Relaxed structures from a DFT study of anatase TiO2 with 2 Nd for Ti and 1 O vacancy in 12 formula units; lowest arrangement found, stress-free

They can include metastable forms, forms that only their symmetry keeps from distorting, and reference structures, such as a clean host or a free molecule. Many lattices were held, and may come from another functional. Learned potentials proposed many of the starting structures, and made any amorphous part.

A crystal, started in the anatase structure (2 Nd, 23 O and 10 Ti atoms), relaxed in PBEsol with the lattice free:
35
Lattice="7.3348 -0.2668 -0.1488 1.5155 5.1149 5.4581 1.8883 -5.4969 5.6917" pbc="T T T"
Ti 7.519 -2.193 2.537
O 1.82 -1.084 2.691
Ti 3.586 -1.39 2.785
O 4.067 0.421 2.93
Nd 6.671 1.097 2.945
O 6.068 -1.295 3.159
Ti 3.428 2.064 3.492
O 1.555 1.77 3.809
O 5.217 2.48 4.062
O 7.849 -2.701 4.494
O 3.492 -2.07 4.657
O 6.945 1.071 5.286
Nd 5.7 -2.263 5.428
Ti 8.817 1.197 5.541
O 3.399 1.71 5.507
O 5.528 -4.463 5.679
Ti 1.952 -2.279 5.679
O 9.046 -0.644 5.929
Ti 5.234 1.657 5.95
O 2.03 -4.246 6.142
O 8.749 3.198 6.081
O 5.004 -0.23 6.312
O 5.45 3.568 6.39
O 8.843 -2.483 7.416
O 8.853 1.182 7.556
O 5.25 -2.317 7.73
O 5.355 1.66 7.889
Ti 8.91 -0.701 8.013
Ti 5.21 -0.299 8.117
O 7.09 -0.47 8.478
O 3.415 -0.181 8.691
O 8.971 -1.097 9.948
O 5.194 -1.165 10.068
Ti 7.108 -0.925 10.456
Ti 3.443 -0.64 10.656

A crystal, started in the anatase structure (2 Nd, 23 O and 10 Ti atoms), relaxed in r2SCAN+rVV10 with the lattice free:
35
Lattice="7.284 -0.3043 -0.3029 1.3615 5.0801 5.3979 1.7822 -5.5114 5.6534" pbc="T T T"
Ti 7.414 -2.252 2.361
O 1.797 -1.164 2.629
Ti 3.555 -1.475 2.746
Nd 6.414 1.054 2.706
O 3.959 0.385 2.871
O 5.969 -1.368 3.038
Ti 3.255 2.007 3.392
O 1.375 1.734 3.719
O 5.032 2.475 3.941
O 7.815 -2.818 4.252
O 3.476 -2.144 4.618
O 6.731 0.929 5.077
Ti 8.613 1.097 5.294
Nd 5.749 -2.239 5.392
O 3.23 1.715 5.401
O 5.677 -4.466 5.645
Ti 1.914 -2.323 5.632
O 8.939 -0.718 5.685
Ti 5.074 1.613 5.799
O 8.526 3.124 5.846
O 1.973 -4.254 6.183
O 4.786 -0.258 6.198
O 5.335 3.514 6.27
O 8.307 -2.504 7.106
O 8.539 1.098 7.295
O 4.926 -2.344 7.633
Ti 8.597 -0.769 7.795
O 5.132 1.618 7.756
Ti 4.934 -0.325 8.004
O 6.816 -0.49 8.337
O 3.16 -0.197 8.604
O 8.715 -1.216 9.701
O 4.974 -1.101 10.002
Ti 6.902 -0.956 10.333
Ti 3.232 -0.667 10.586

A crystal, started in the anatase structure (2 Nd, 23 O and 10 Ti atoms), relaxed in LDA with the lattice free:
35
Lattice="7.1923 -0.3019 -0.3275 1.3225 5.0167 5.3356 1.739 -5.4533 5.5966" pbc="T T T"
Ti 7.304 -2.224 2.312
O 1.776 -1.172 2.602
Nd 6.294 1.04 2.639
Ti 3.535 -1.472 2.721
O 3.89 0.393 2.814
O 5.853 -1.353 2.991
Ti 3.186 1.995 3.343
O 1.323 1.714 3.665
O 4.961 2.448 3.887
O 7.711 -2.776 4.17
O 3.44 -2.136 4.572
O 6.618 0.862 4.98
Ti 8.484 1.075 5.206
Nd 5.704 -2.195 5.342
O 3.167 1.696 5.329
O 5.619 -4.408 5.576
Ti 1.888 -2.308 5.58
O 8.858 -0.719 5.627
Ti 4.996 1.586 5.712
O 8.396 3.068 5.745
O 1.924 -4.202 6.145
O 4.681 -0.258 6.115
O 5.263 3.467 6.19
O 8.072 -2.478 6.969
O 8.371 1.074 7.188
O 4.823 -2.31 7.532
Ti 8.443 -0.772 7.679
O 5.053 1.592 7.662
Ti 4.83 -0.321 7.912
O 6.692 -0.485 8.244
O 3.077 -0.172 8.529
O 8.572 -1.246 9.566
O 4.871 -1.123 9.882
Ti 6.785 -0.959 10.21
Ti 3.154 -0.665 10.473
